Relaxed crystal structures

KLiYF5 (P21/c), relaxed in r2SCAN:
{"group": "P2_1/c", "cell": {"a": 6.447, "b": 11.696, "c": 6.27, "beta": 113.59}, "sites": [["K", "4e", 0.0552, 0.1509, 0.0409], ["Li", "4e", 0.4394, 0.745, 0.5391], ["Y", "4e", 0.3176, 0.5026, 0.18], ["F", "4e", 0.0439, 0.5095, 0.8249], ["F", "4e", 0.2759, 0.6966, 0.2216], ["F", "4e", 0.2908, 0.175, 0.7834], ["F", "4e", 0.3345, 0.5333, 0.5489], ["F", "4e", 0.4617, 0.1058, 0.4625]]}

KNaSeF6 (P21/m), relaxed in r2SCAN:
{"group": "P2_1/m", "cell": {"a": 5.941, "b": 5.909, "c": 8.467, "beta": 90.17}, "sites": [["K", "2e", 0.249, 0.25, 0.0013], ["Na", "2e", 0.7497, 0.25, 0.7216], ["Se", "2e", 0.7519, 0.25, 0.2407], ["F", "2e", 0.7055, 0.25, 0.9954], ["F", "2e", 0.7792, 0.25, 0.4546], ["F", "4f", 0.015, 0.5108, 0.7838], ["F", "4f", 0.4753, 0.5249, 0.7488]]}

KNaSeF6 (R3), relaxed in r2SCAN:
{"group": "R3", "cell": {"a": 5.924, "c": 14.444}, "sites": [["Se", "3a", 0, 0, 0], ["Na", "3a", 0, 0, 0.5002], ["K", "3a", 0, 0, 0.2499], ["F", "9b", 0.1799, 0.3068, 0.0776], ["F", "9b", 0.8148, 0.6918, 0.9227]]}

K3Na12I5F10 (P4/mmm), relaxed in r2SCAN:
{"group": "P4/mmm", "cell": {"a": 4.659, "c": 29.229}, "sites": [["K", "1a", 0, 0, 0], ["I", "1c", 0.5, 0.5, 0], ["I", "2g", 0, 0, 0.1182], ["Na", "2h", 0.5, 0.5, 0.1162], ["K", "2g", 0, 0, 0.238], ["I", "2h", 0.5, 0.5, 0.2304], ["F", "2g", 0, 0, 0.337], ["F", "2h", 0.5, 0.5, 0.3482], ["Na", "4i", 0, 0.5, 0.3431], ["Na", "2g", 0, 0, 0.4207], ["Na", "2h", 0.5, 0.5, 0.423], ["F", "4i", 0, 0.5, 0.4216], ["F", "1b", 0, 0, 0.5], ["F", "1d", 0.5, 0.5, 0.5], ["Na", "2e", 0, 0.5, 0.5]]}

KNa2BrF2 (P4/mmm), relaxed in r2SCAN:
{"group": "P4/mmm", "cell": {"a": 4.58, "c": 29.092}, "sites": [["Br", "1a", 0, 0, 0], ["K", "1c", 0.5, 0.5, 0], ["K", "2g", 0, 0, 0.1143], ["Br", "2h", 0.5, 0.5, 0.114], ["Br", "2g", 0, 0, 0.2281], ["K", "2h", 0.5, 0.5, 0.2272], ["Na", "2g", 0, 0, 0.3379], ["Na", "2h", 0.5, 0.5, 0.3458], ["F", "4i", 0, 0.5, 0.3412], ["F", "2g", 0, 0, 0.42], ["F", "2h", 0.5, 0.5, 0.422], ["Na", "4i", 0, 0.5, 0.4207], ["Na", "1b", 0, 0, 0.5], ["Na", "1d", 0.5, 0.5, 0.5], ["F", "2e", 0, 0.5, 0.5]]}

KNa2BrF2 (P4/mmm), relaxed in r2SCAN:
{"group": "P4/mmm", "cell": {"a": 4.582, "c": 28.745}, "sites": [["K", "1a", 0, 0, 0], ["Br", "1c", 0.5, 0.5, 0], ["Br", "2g", 0, 0, 0.1156], ["K", "2h", 0.5, 0.5, 0.1154], ["K", "2g", 0, 0, 0.231], ["Br", "2h", 0.5, 0.5, 0.2306], ["F", "2g", 0, 0, 0.3321], ["F", "2h", 0.5, 0.5, 0.3451], ["Na", "4i", 0, 0.5, 0.3393], ["Na", "2g", 0, 0, 0.4188], ["Na", "2h", 0.5, 0.5, 0.4213], ["F", "4i", 0, 0.5, 0.4198], ["F", "1b", 0, 0, 0.5], ["F", "1d", 0.5, 0.5, 0.5], ["Na", "2e", 0, 0.5, 0.5]]}

K2NaIF2 (P4/mmm), relaxed in r2SCAN:
{"group": "P4/mmm", "cell": {"a": 4.412, "c": 7.125}, "sites": [["Na", "1a", 0, 0, 0], ["F", "2f", 0, 0.5, 0], ["K", "2h", 0.5, 0.5, 0.2246], ["I", "1b", 0, 0, 0.5]]}

K2NaIF2 (Pnma), relaxed in r2SCAN:
{"group": "Pnma", "cell": {"a": 11.534, "b": 3.902, "c": 12.646}, "sites": [["K", "4c", 0.216, 0.25, 0.4932], ["K", "4c", 0.532, 0.25, 0.6229], ["Na", "4c", 0.2067, 0.25, 0.2433], ["F", "4c", 0.1219, 0.25, 0.076], ["I", "4c", 0.4567, 0.25, 0.1551], ["F", "4c", 0.253, 0.25, 0.8392]]}

K2NaIF2 (P21/m), relaxed in r2SCAN:
{"group": "P2_1/m", "cell": {"a": 8.181, "b": 4.448, "c": 9.008, "beta": 108.5}, "sites": [["Na", "2e", 1.0291, 0.25, 0.1267], ["F", "2e", -0.004, 0.25, 0.8762], ["F", "2e", 0.9437, 0.25, 0.3398], ["K", "2e", 0.2664, 0.25, 0.804], ["K", "2e", 0.829, 0.25, 0.5792], ["I", "2e", 0.4304, 0.25, 0.2467]]}
